Relaxed structures from a DFT study of a Si vacancy near the interface of SiO2 on the polar faces of 4H-SiC

They can include metastable forms and reference structures, such as a clean host or a free molecule. Learned potentials proposed many of the starting structures, and made any amorphous part.

A periodic cell (C91H8O63Si119, net moment 2 μB), relaxed in r2SCAN:
281
Lattice="11.0972 0 0 -0.4268 11.089 0 -0.8096 0.6209 25.9901" pbc="T T T"
C 4.052 4.641 0.511
C 3.15 7.627 0.608
C 7.953 1.045 0.743
C 4.923 1.642 0.655
C 0.962 5.307 0.731
C 6.146 6.87 0.698
C 8.267 9.032 0.706
C 10.843 0.117 0.766
C 1.879 2.389 0.763
C 10.006 3.056 0.79
C 7.026 3.896 0.781
C 9.174 6.072 0.816
C 0.172 8.294 0.804
C 5.293 9.822 0.785
C 2.309 10.567 0.76
Si 3.618 2.905 1.241
Si 2.744 5.859 1.172
Si 5.731 5.137 1.296
Si 4.862 8.09 1.325
Si 1.885 8.823 1.34
Si 7.024 10.326 1.275
Si 1.452 0.668 1.382
Si 6.589 2.182 1.354
Si 0.598 3.585 1.387
Si 8.73 4.324 1.395
Si -0.234 6.591 1.439
Si 7.843 7.326 1.354
Si 9.974 9.505 1.381
Si 4.025 11.049 1.366
Si 9.625 1.37 1.501
C 2.746 5.852 3.129
C 6.591 2.16 3.242
C 3.617 2.907 3.168
C 5.726 5.12 3.199
C 7.87 7.326 3.238
C 4.871 8.079 3.214
C 1.901 8.812 3.232
C 7.029 10.319 3.196
C 4.031 11.044 3.246
C 1.465 0.676 3.263
C 9.598 1.396 3.336
C 0.614 3.618 3.266
C 8.732 4.365 3.268
C -0.227 6.58 3.293
C 9.995 9.528 3.263
Si 5.307 3.397 3.849
Si 2.337 4.134 3.825
Si 4.446 6.349 3.827
Si 6.587 8.578 3.84
Si 6.168 0.438 3.867
Si 3.181 1.188 3.861
Si 0.208 1.904 3.924
Si 8.296 2.643 3.899
Si 10.441 4.853 3.899
Si 7.435 5.603 3.863
Si 1.492 7.08 3.856
Si 9.577 7.812 3.895
Si 3.603 9.314 3.867
Si 0.615 10.034 3.883
Si 8.723 10.759 3.904
C 2.344 4.134 5.737
C 4.456 6.353 5.733
C 6.591 8.575 5.744
C 6.172 0.43 5.761
C 3.185 1.184 5.764
C 0.203 1.907 5.798
C 8.299 2.647 5.782
C 5.315 3.395 5.751
C 10.443 4.86 5.78
C 7.444 5.608 5.758
C 1.491 7.082 5.755
C 9.585 7.818 5.78
C 3.609 9.313 5.764
C 0.621 10.04 5.778
C 8.725 10.767 5.786
Si 1.483 0.68 6.409
Si 9.583 1.409 6.394
Si 6.587 2.153 6.387
Si 3.615 2.905 6.394
Si 0.641 3.638 6.389
Si 8.73 4.377 6.393
Si 5.733 5.125 6.376
Si 2.765 5.853 6.385
Si -0.219 6.588 6.388
Si 7.867 7.339 6.379
Si 4.888 8.076 6.38
Si 1.907 8.81 6.393
Si 10.01 9.543 6.41
Si 7.018 10.289 6.405
Si 4.038 11.038 6.395
C 1.485 0.684 8.299
C 9.586 1.41 8.266
C 6.587 2.149 8.27
C 3.622 2.901 8.295
C 0.65 3.638 8.267
C 8.739 4.38 8.278
C 5.738 5.131 8.264
C 2.768 5.851 8.28
C -0.213 6.593 8.271
C 7.868 7.349 8.259
C 4.894 8.075 8.277
C 1.91 8.813 8.28
C 10.014 9.549 8.297
C 7.021 10.296 8.299
C 4.039 11.038 8.29
Si 7.882 0.943 8.919
Si 1.92 2.414 8.934
Si 10.047 3.123 8.871
Si 7.002 3.877 8.866
Si 4.047 4.624 8.931
Si 1.065 5.354 8.916
Si 9.16 6.139 8.877
Si 6.178 6.851 8.921
Si 3.188 7.577 8.913
Si 0.205 8.316 8.913
Si 8.3 9.058 8.928
Si 5.311 9.801 8.923
Si 2.338 10.537 8.923
Si -0.658 11.282 8.92
Si 4.892 1.668 8.952
C 10.064 3.113 10.736
C 7 3.871 10.722
C 7.891 0.96 10.82
C 1.927 2.421 10.84
C 4.065 4.626 10.841
C 1.076 5.344 10.817
C 9.155 6.157 10.75
C 6.182 6.858 10.832
C 3.184 7.577 10.805
C 0.203 8.308 10.802
C 8.3 9.069 10.832
C 5.309 9.803 10.82
C 2.337 10.539 10.812
C -0.656 11.289 10.812
C 4.896 1.667 10.885
Si 8.745 4.375 11.149
Si 1.486 0.689 11.422
Si 5.795 5.117 11.433
Si -0.222 6.562 11.4
Si 1.906 8.814 11.43
Si 10.026 9.558 11.413
Si 7.015 10.31 11.42
Si 9.598 1.436 11.475
Si 6.619 2.184 11.483
Si 3.621 2.92 11.516
Si 0.626 3.63 11.469
Si 2.787 5.854 11.463
Si 7.866 7.362 11.517
Si 4.89 8.083 11.452
Si 4.032 11.014 11.492
C 8.775 4.332 12.874
C 7.057 10.539 13.231
C 1.496 0.69 13.28
C 5.866 5.105 13.321
C -0.169 6.484 13.284
C 4.706 8.024 13.303
C 1.878 8.813 13.307
C 10.043 9.553 13.279
C 6.63 2.207 13.433
C 0.602 3.62 13.422
C 2.834 5.851 13.367
C 4.023 11.001 13.415
C 9.615 1.441 13.469
C 3.61 2.939 13.48
C 8.049 7.232 13.521
Si 9.797 7.771 13.849
Si 8.391 2.859 13.927
Si 10.248 4.773 13.879
Si 7.694 5.399 13.9
Si 1.5 7.066 13.901
Si 0.633 10.065 13.906
Si 8.727 10.749 13.941
Si 6.156 0.45 14
Si 3.179 1.169 13.97
Si 0.25 1.881 14.011
Si 5.366 3.444 14.006
Si 4.604 6.319 13.954
Si 2.276 4.203 14.061
Si 3.551 9.25 14.057
O 7.395 8.117 14.574
C 8.785 4.354 15.205
H 1.324 7.138 15.343
O 9.796 7.905 15.484
O 8.574 10.327 15.537
O 2.98 1.062 15.601
O 5.507 3.662 15.643
O 4.806 6.211 15.59
O 0.685 10.247 15.553
O 5.624 11.425 15.615
O 0.445 1.687 15.676
O 2.008 4.502 15.677
O 3.333 8.967 15.679
Si 8.421 8.72 15.79
Si 1.558 0.581 16.232
H 8.78 4.38 16.291
Si 5.184 4.96 16.562
H 10.399 1.732 17.144
Si 2.387 5.158 17.122
O 2.4 6.777 17.13
Si 3.074 8.261 17.133
Si 6.2 0.662 17.177
O 7.421 1.711 17.322
O 8.094 8.483 17.315
O 3.874 4.62 17.445
O 6.265 5.327 17.705
O 1.693 0.475 17.829
O 4.856 1.378 17.755
O 4.535 8.136 17.808
O 6.042 10.342 17.947
O 9.981 1.458 17.972
O 2.125 9.158 18.096
O 1.495 4.579 18.345
Si 8.569 2.09 18.393
O 8.689 3.708 18.529
O 8.87 6.388 18.709
Si 5.519 9.014 18.731
Si 8.207 7.862 18.798
Si 1.5 10.39 18.946
Si 4.554 2.175 19.137
O 3.001 2.592 19.275
O 5.505 3.436 19.349
Si 5.863 5.004 19.288
O 6.662 7.998 19.271
Si 8.664 4.995 19.514
O 0.071 10.123 19.614
Si 1.888 3.686 19.658
O 8.107 1.41 19.787
H 4.8 5.858 19.802
O 9.066 8.705 19.85
O 4.733 9.518 20.031
O 0.536 2.965 20.19
O 7.201 5.147 20.192
O 2.472 10.74 20.212
O 4.982 1.155 20.309
O 9.784 4.803 20.654
Si 10.04 9.681 20.669
Si 4.023 10.78 20.714
O 2.439 4.616 20.898
Si 8.638 1.119 21.278
Si -0.512 3.545 21.296
O 9.171 10.902 21.281
O 9.543 2.398 21.718
O 1.03 6.65 21.734
O -0.352 8.913 21.91
O 7.333 0.927 22.235
Si 1.64 5.214 22.184
O 4.494 10.683 22.261
O 0.407 4.171 22.5
Si 0.156 7.613 22.697
Si 5.607 11.531 23.095
O 9.945 6.772 23.192
O 2.504 5.513 23.523
O 5.215 1.585 23.856
O 1.111 7.976 23.967
O 8.822 4.46 24.108
O 4.093 3.709 24.229
O 9.763 2.038 24.325
O 5.065 5.996 24.313
O 3.914 8.18 24.259
O 6.663 8.254 24.28
O 2.388 10.133 24.339
O 8.697 10.383 24.337
O 6.145 10.658 24.33
O -0.009 11.234 24.335
O 2.608 1.596 24.375
Si 9.579 5.877 24.477
Si 3.663 5.184 24.615
Si 2.413 8.567 24.738
Si 4.062 2.216 24.764
Si 5.303 7.521 24.818
Si 7.306 9.675 24.844
Si 1.49 11.328 24.909
Si 9.625 11.63 24.892
Si 8.792 3.124 25.054
O 7.442 2.142 25.334
O -0.098 5.687 25.287
O 8.539 6.769 25.356
H 0.989 3.022 25.658
H 6.249 4.504 25.676
H -0.658 8.866 25.698
H 4.45 10.458 25.683

A periodic cell (C91H8O63Si119, charge -2), relaxed in r2SCAN:
281
Lattice="11.0972 0 0 -0.4268 11.089 0 -0.8096 0.6209 25.9901" pbc="T T T"
C 4.052 4.643 0.509
C 3.153 7.631 0.614
C 7.953 1.049 0.743
C 4.926 1.642 0.653
C 0.963 5.309 0.732
C 6.147 6.872 0.699
C 8.267 9.035 0.705
C 10.843 0.119 0.766
C 1.879 2.391 0.762
C 10.006 3.06 0.789
C 7.026 3.899 0.78
C 9.175 6.076 0.816
C 0.173 8.297 0.803
C 5.294 9.825 0.784
C 2.31 10.569 0.76
Si 3.619 2.906 1.244
Si 2.745 5.861 1.18
Si 5.731 5.139 1.303
Si 4.865 8.094 1.334
Si 1.886 8.826 1.348
Si 7.024 10.329 1.282
Si 1.452 0.671 1.387
Si 6.59 2.185 1.36
Si 0.598 3.588 1.393
Si 8.73 4.327 1.4
Si -0.234 6.594 1.443
Si 7.844 7.33 1.36
Si 9.974 9.507 1.386
Si 4.027 11.051 1.372
Si 9.625 1.374 1.505
C 2.746 5.855 3.128
C 6.591 2.164 3.24
C 3.616 2.91 3.164
C 5.725 5.124 3.197
C 7.87 7.33 3.237
C 4.872 8.082 3.214
C 1.9 8.815 3.232
C 7.029 10.323 3.195
C 4.03 11.047 3.244
C 1.464 0.679 3.26
C 9.597 1.4 3.334
C 0.614 3.621 3.264
C 8.731 4.369 3.267
C -0.228 6.583 3.292
C 9.994 9.531 3.261
Si 2.337 4.136 3.832
Si 4.445 6.353 3.837
Si 6.167 0.441 3.876
Si 3.181 1.19 3.868
Si 0.207 1.907 3.93
Si 8.295 2.647 3.907
Si 5.306 3.401 3.856
Si 10.44 4.856 3.907
Si 7.434 5.607 3.872
Si 1.49 7.083 3.865
Si 9.576 7.815 3.904
Si 6.586 8.581 3.85
Si 3.603 9.317 3.877
Si 0.614 10.038 3.89
Si 8.722 10.762 3.912
C 5.312 3.4 5.748
C 2.342 4.137 5.734
C 4.454 6.357 5.731
C 6.59 8.579 5.742
C 6.17 0.433 5.758
C 3.184 1.188 5.761
C 0.202 1.911 5.793
C 8.298 2.651 5.779
C 10.441 4.863 5.778
C 7.442 5.612 5.756
C 1.489 7.085 5.753
C 9.582 7.821 5.779
C 3.608 9.316 5.762
C 0.618 10.043 5.775
C 8.723 10.77 5.783
Si 1.481 0.682 6.419
Si 9.581 1.412 6.404
Si 6.584 2.157 6.397
Si 3.614 2.908 6.404
Si 0.639 3.64 6.398
Si 8.728 4.381 6.405
Si 5.731 5.13 6.389
Si 2.763 5.855 6.396
Si -0.222 6.591 6.4
Si 7.863 7.343 6.394
Si 4.886 8.079 6.396
Si 1.906 8.813 6.403
Si 10.008 9.547 6.421
Si 7.016 10.293 6.419
Si 4.037 11.041 6.408
C 1.482 0.687 8.295
C 9.585 1.413 8.259
C 6.582 2.154 8.262
C 3.619 2.905 8.292
C 0.647 3.641 8.264
C 8.735 4.385 8.277
C 5.735 5.137 8.263
C 2.765 5.852 8.275
C -0.218 6.595 8.27
C 7.863 7.354 8.261
C 4.89 8.079 8.276
C 1.906 8.816 8.273
C 10.01 9.552 8.294
C 7.018 10.301 8.294
C 4.036 11.041 8.286
Si 7.878 0.948 8.932
Si 1.917 2.416 8.943
Si 10.042 3.125 8.881
Si 6.997 3.88 8.876
Si 4.045 4.629 8.943
Si 1.062 5.358 8.926
Si 9.152 6.148 8.897
Si 6.172 6.859 8.948
Si 3.185 7.581 8.932
Si 0.203 8.319 8.923
Si 8.293 9.065 8.95
Si 2.336 10.538 8.932
Si -0.662 11.284 8.929
Si 4.89 1.669 8.961
Si 5.309 9.803 8.95
C 10.059 3.115 10.735
C 6.995 3.875 10.719
C 7.886 0.962 10.798
C 1.923 2.421 10.838
C 4.063 4.628 10.839
C 1.071 5.343 10.813
C 9.144 6.168 10.761
C 6.177 6.864 10.84
C 3.184 7.579 10.794
C 0.2 8.309 10.797
C 8.294 9.077 10.83
C 5.306 9.805 10.818
C 2.332 10.538 10.807
C -0.661 11.291 10.81
C 4.893 1.67 10.875
Si 8.738 4.381 11.153
Si 1.482 0.684 11.428
Si 5.795 5.128 11.446
Si -0.228 6.564 11.405
Si 1.908 8.806 11.437
Si 10.015 9.556 11.418
Si 9.579 1.431 11.483
Si 6.623 2.178 11.488
Si 3.622 2.919 11.519
Si 0.62 3.63 11.474
Si 2.787 5.865 11.471
Si 4.891 8.092 11.542
Si 7.006 10.315 11.495
Si 4.037 11.007 11.496
Si 7.84 7.393 11.568
C 8.772 4.328 12.874
C 1.493 0.685 13.281
C 5.858 5.112 13.326
C -0.169 6.479 13.279
C 4.792 8.041 13.327
C 1.871 8.813 13.307
C 10.035 9.553 13.27
C 7.036 10.437 13.25
C 6.622 2.208 13.425
C 0.598 3.611 13.42
C 2.825 5.829 13.362
C 4.024 10.993 13.394
C 9.614 1.435 13.463
C 3.608 2.931 13.472
C 8.064 7.219 13.595
Si 6.205 0.39 13.941
Si 8.383 2.843 13.908
Si 10.245 4.766 13.872
Si 7.689 5.392 13.904
Si 4.603 6.387 13.919
Si 1.51 7.061 13.883
Si 9.813 7.776 13.857
Si 0.626 10.051 13.895
Si 8.653 10.728 13.9
Si 3.195 1.15 13.957
Si 0.235 1.87 14.001
Si 5.369 3.443 13.988
Si 2.275 4.197 14.041
Si 3.608 9.191 14.002
O 7.449 7.993 14.744
C 8.783 4.332 15.198
H 1.332 7.115 15.326
O 9.891 7.941 15.493
O 0.688 10.24 15.548
O 8.614 10.34 15.529
O 6.039 0.382 15.579
O 2.98 1.065 15.597
O 5.495 3.648 15.637
O 4.755 6.197 15.579
O 0.436 1.678 15.677
O 2.013 4.476 15.674
O 3.326 8.951 15.656
Si 8.503 8.739 15.814
Si 1.558 0.574 16.209
H 8.783 4.355 16.284
Si 5.166 4.958 16.527
Si 6.191 0.669 17.128
H 10.375 1.672 17.088
Si 2.392 5.146 17.101
O 2.394 6.763 17.141
Si 3.073 8.247 17.089
O 7.406 1.72 17.331
O 8.277 8.587 17.384
O 3.876 4.609 17.455
O 6.257 5.315 17.68
O 1.686 0.46 17.819
O 4.853 1.372 17.756
O 4.523 8.129 17.807
O 6.039 10.345 17.903
O 9.984 1.467 17.953
O 2.124 9.134 18.081
O 1.495 4.572 18.336
Si 8.57 2.084 18.375
O 8.69 3.701 18.547
O 8.884 6.39 18.712
Si 5.527 9.018 18.683
Si 8.25 7.879 18.812
Si 1.501 10.366 18.914
Si 4.552 2.175 19.125
O 6.684 8.006 19.211
O 2.995 2.582 19.285
Si 5.85 5.008 19.253
O 5.493 3.439 19.364
Si 8.652 5 19.508
Si 1.883 3.684 19.641
O 0.075 10.086 19.61
O 8.129 1.398 19.78
H 4.794 5.868 19.777
O 9.063 8.648 19.966
O 4.778 9.528 20.012
O 0.527 2.974 20.189
O 7.184 5.159 20.172
O 2.479 10.711 20.189
O 4.973 1.16 20.312
O 9.76 4.809 20.668
Si 10.06 9.672 20.69
Si 4.032 10.771 20.685
O 2.431 4.612 20.893
Si 8.651 1.115 21.269
Si -0.523 3.552 21.289
O 9.199 10.908 21.291
O 9.541 2.399 21.724
O 1.035 6.653 21.742
O -0.31 8.942 21.949
O 7.34 0.916 22.226
Si 1.638 5.209 22.178
O 4.494 10.673 22.243
O 0.398 4.176 22.498
Si 0.169 7.618 22.71
Si 5.605 11.523 23.075
O 9.951 6.782 23.197
O 2.507 5.496 23.52
O 5.213 1.577 23.842
O 1.124 7.958 23.986
O 8.824 4.464 24.107
O 4.11 3.709 24.233
O 9.763 2.043 24.328
O 5.062 6.001 24.309
O 3.918 8.188 24.263
O 6.664 8.255 24.282
O 2.38 10.131 24.338
O 8.695 10.389 24.338
O 6.144 10.657 24.318
O -0.009 11.243 24.336
O 2.613 1.596 24.373
Si 9.582 5.881 24.478
Si 3.664 5.182 24.616
Si 4.07 2.213 24.763
Si 5.304 7.523 24.824
Si 2.418 8.569 24.751
Si 7.304 9.68 24.846
Si 1.491 11.332 24.913
Si 9.624 11.635 24.896
Si 8.792 3.129 25.057
O 7.439 2.148 25.331
O -0.097 5.687 25.287
O 8.538 6.771 25.354
H 0.987 3.025 25.657
H 6.249 4.506 25.676
H -0.656 8.871 25.698
H 4.452 10.46 25.683

A periodic cell (C91H8O63Si119, charge -1, net moment 3 μB), relaxed in r2SCAN:
281
Lattice="11.0972 0 0 -0.4268 11.089 0 -0.8096 0.6209 25.9901" pbc="T T T"
C 4.061 4.619 0.493
C 4.934 1.613 0.618
C 3.171 7.618 0.632
C 7.951 1.035 0.723
C 1.876 2.371 0.745
C 0.964 5.291 0.716
C 6.151 6.853 0.698
C 8.266 9.021 0.69
C 2.31 10.55 0.745
C 10.842 0.102 0.756
C 10 3.043 0.773
C 7.024 3.88 0.774
C 9.175 6.058 0.806
C 0.174 8.28 0.794
C 5.298 9.803 0.77
Si 3.622 2.88 1.209
Si 2.749 5.841 1.155
Si 6.585 2.163 1.337
Si 5.73 5.12 1.289
Si 7.845 7.315 1.342
Si 4.873 8.075 1.329
Si 1.888 8.809 1.333
Si 7.024 10.313 1.256
Si 4.026 11.031 1.345
Si 1.45 0.65 1.367
Si 0.595 3.568 1.369
Si 8.727 4.309 1.382
Si -0.234 6.575 1.425
Si 9.972 9.49 1.366
Si 9.623 1.356 1.481
C 3.606 2.884 3.145
C 2.736 5.831 3.114
C 1.452 0.658 3.249
C 6.577 2.141 3.226
C 5.713 5.102 3.189
C 7.861 7.31 3.226
C 4.864 8.063 3.212
C 1.888 8.796 3.223
C 9.984 9.511 3.249
C 7.018 10.303 3.181
C 4.019 11.025 3.228
C 9.585 1.378 3.318
C 0.602 3.598 3.25
C 8.72 4.347 3.256
C -0.237 6.562 3.279
Si 3.168 1.167 3.846
Si 5.291 3.375 3.832
Si 2.325 4.113 3.808
Si 7.422 5.585 3.848
Si 4.431 6.331 3.815
Si 1.481 7.061 3.842
Si 6.576 8.562 3.83
Si 6.153 0.419 3.851
Si 0.193 1.885 3.911
Si 8.281 2.622 3.881
Si 10.43 4.834 3.884
Si 9.566 7.795 3.882
Si 3.589 9.297 3.856
Si 0.601 10.017 3.872
Si 8.709 10.741 3.889
C 6.146 0.407 5.745
C 5.288 3.37 5.733
C 2.319 4.114 5.723
C 7.419 5.586 5.739
C 4.428 6.333 5.719
C 1.47 7.064 5.739
C 6.567 8.556 5.729
C 3.159 1.163 5.751
C 0.178 1.888 5.787
C 8.274 2.621 5.762
C 10.421 4.84 5.763
C 9.562 7.798 5.764
C 3.581 9.295 5.751
C 0.596 10.022 5.767
C 8.701 10.745 5.771
Si 1.456 0.66 6.403
Si 9.556 1.386 6.384
Si 6.561 2.128 6.372
Si 3.587 2.883 6.382
Si 0.616 3.62 6.38
Si 8.705 4.35 6.369
Si 5.704 5.101 6.354
Si 2.736 5.832 6.376
Si -0.239 6.57 6.371
Si 7.841 7.318 6.36
Si 4.858 8.058 6.364
Si 1.879 8.79 6.386
Si 9.985 9.523 6.399
Si 6.991 10.269 6.391
Si 4.011 11.017 6.385
C 8.703 4.347 8.243
C 5.694 5.103 8.234
C -0.242 6.576 8.246
C 7.833 7.324 8.234
C 1.446 0.663 8.294
C 9.551 1.383 8.255
C 6.551 2.121 8.252
C 3.581 2.878 8.281
C 0.614 3.622 8.26
C 2.724 5.83 8.272
C 4.851 8.058 8.255
C 1.868 8.792 8.274
C 9.978 9.528 8.284
C 6.985 10.274 8.28
C 4.002 11.015 8.28
Si 6.963 3.853 8.835
Si 9.134 6.103 8.828
Si 7.846 0.914 8.912
Si 4.851 1.645 8.939
Si 1.878 2.394 8.932
Si 10.01 3.096 8.858
Si 3.999 4.602 8.918
Si 1.017 5.341 8.923
Si 6.129 6.824 8.879
Si 3.145 7.557 8.906
Si 0.16 8.294 8.915
Si 8.263 9.039 8.91
Si 5.276 9.779 8.916
Si 2.299 10.515 8.921
Si -0.698 11.255 8.922
C 10.02 3.081 10.719
C 6.95 3.848 10.682
C 9.128 6.106 10.672
C 7.846 0.925 10.814
C 1.87 2.402 10.837
C 3.997 4.605 10.823
C 1.006 5.34 10.838
C 6.118 6.823 10.766
C 3.131 7.558 10.796
C 0.143 8.29 10.809
C 8.251 9.036 10.807
C 5.269 9.781 10.814
C 2.29 10.517 10.808
C -0.708 11.258 10.818
C 4.845 1.646 10.863
Si 8.698 4.344 11.112
Si 1.433 0.665 11.426
Si 6.572 2.164 11.45
Si 5.732 5.091 11.388
Si -0.309 6.56 11.441
Si 7.827 7.287 11.382
Si 4.847 8.053 11.431
Si 1.85 8.792 11.433
Si 9.961 9.529 11.44
Si 6.976 10.274 11.441
Si 9.55 1.412 11.481
Si 3.565 2.896 11.508
Si 0.567 3.615 11.478
Si 2.723 5.841 11.469
Si 3.988 10.993 11.487
C 8.722 4.294 12.835
C 7.989 7.089 13.207
C 1.435 0.668 13.28
C 5.778 5.074 13.259
C 4.654 7.996 13.278
C 1.813 8.798 13.304
C 9.953 9.543 13.321
C 7.013 10.507 13.272
C 6.578 2.199 13.363
C 0.533 3.62 13.434
C 2.74 5.851 13.374
C -0.341 6.54 13.36
C 3.981 10.982 13.405
C 9.557 1.434 13.468
C 3.545 2.915 13.467
Si 7.595 5.382 13.814
Si 8.322 2.85 13.902
Si 10.154 4.782 13.881
Si 4.539 6.294 13.938
Si 1.381 7.074 13.932
Si 9.488 7.824 13.939
Si 0.562 10.039 13.915
Si 6.108 0.469 13.987
Si 3.126 1.14 13.972
Si 0.197 1.866 14.022
Si 5.309 3.417 13.962
Si 3.503 9.227 14.042
Si 8.679 10.753 14.013
Si 2.217 4.19 14.067
C 8.671 4.374 15.16
H 1.243 7.155 15.382
O 9.219 7.939 15.533
O 6.021 0.584 15.588
O 2.941 1.012 15.599
O 5.503 3.635 15.582
O 4.809 6.164 15.553
O 3.305 8.958 15.646
O 0.631 10.208 15.557
O 8.613 10.495 15.627
O 0.428 1.652 15.677
O 2.002 4.472 15.686
H 8.636 4.42 16.245
Si 1.527 0.528 16.253
Si 8.398 9.06 16.419
Si 5.212 4.92 16.531
O 6.865 8.704 16.679
Si 6.268 0.942 17.139
H 10.419 1.734 17.07
Si 2.434 5.139 17.118
O 2.495 6.748 17.092
Si 3.172 8.241 17.125
O 7.494 2.002 17.274
O 3.913 4.573 17.426
O 6.328 5.25 17.643
O 4.932 1.679 17.714
O 4.651 8.168 17.699
O 9.184 9.04 17.844
O 1.267 11.488 17.843
O 10.036 1.517 17.932
O 6.2 10.693 17.912
O 2.14 9.079 18.055
Si 5.945 9.065 18.22
O 1.544 4.577 18.348
Si 8.667 2.225 18.367
O 8.885 3.832 18.518
O 9.144 6.513 18.719
Si 8.63 8.04 19.001
Si 1.605 10.314 18.953
O 7.033 8.167 19.108
Si 4.63 2.28 19.189
Si 5.962 5.108 19.26
O 3.051 2.61 19.361
O 5.491 3.588 19.537
Si 8.82 5.128 19.486
Si 1.932 3.713 19.679
H 4.959 6.074 19.693
O 5.08 9.542 19.673
O 8.215 1.536 19.766
O 0.232 10.063 19.765
O 7.333 5.279 20.102
O 2.712 10.649 20.088
O 5.124 1.157 20.226
O 0.577 3.006 20.222
O 9.283 8.516 20.398
Si 4.32 10.675 20.456
O 9.862 4.89 20.699
O 2.458 4.696 20.89
Si -0.876 9.725 20.881
Si 8.723 1.188 21.253
Si -0.466 3.61 21.316
O 9.303 11.002 21.283
O 9.585 2.476 21.752
O 1.068 6.728 21.788
O 4.72 10.554 22.052
O 7.423 0.961 22.214
Si 1.673 5.273 22.185
O -0.134 9.113 22.201
O 0.454 4.226 22.528
Si 0.214 7.665 22.793
Si 5.664 11.483 22.977
O 9.971 6.826 23.213
O 2.564 5.511 23.518
O 5.166 1.486 23.729
O 8.823 4.465 24.09
O 1.15 7.873 24.11
O 4.163 3.682 24.218
O 9.744 2.028 24.325
O 5.102 5.981 24.316
O 3.941 8.177 24.275
O 6.679 8.242 24.281
O 2.382 10.106 24.327
O 8.719 10.36 24.334
O 6.176 10.663 24.277
O -0.005 11.252 24.327
O 2.612 1.586 24.36
Si 9.587 5.881 24.458
Si 3.707 5.155 24.601
Si 4.094 2.169 24.701
Si 5.325 7.508 24.818
Si 2.449 8.554 24.776
Si 7.312 9.672 24.82
Si 1.496 11.316 24.889
Si 9.625 11.622 24.88
Si 8.775 3.125 25.033
O 7.407 2.159 25.313
O -0.106 5.641 25.281
O 8.544 6.76 25.35
H 0.98 3.001 25.64
H 6.245 4.49 25.67
H -0.656 8.854 25.689
H 4.461 10.434 25.666
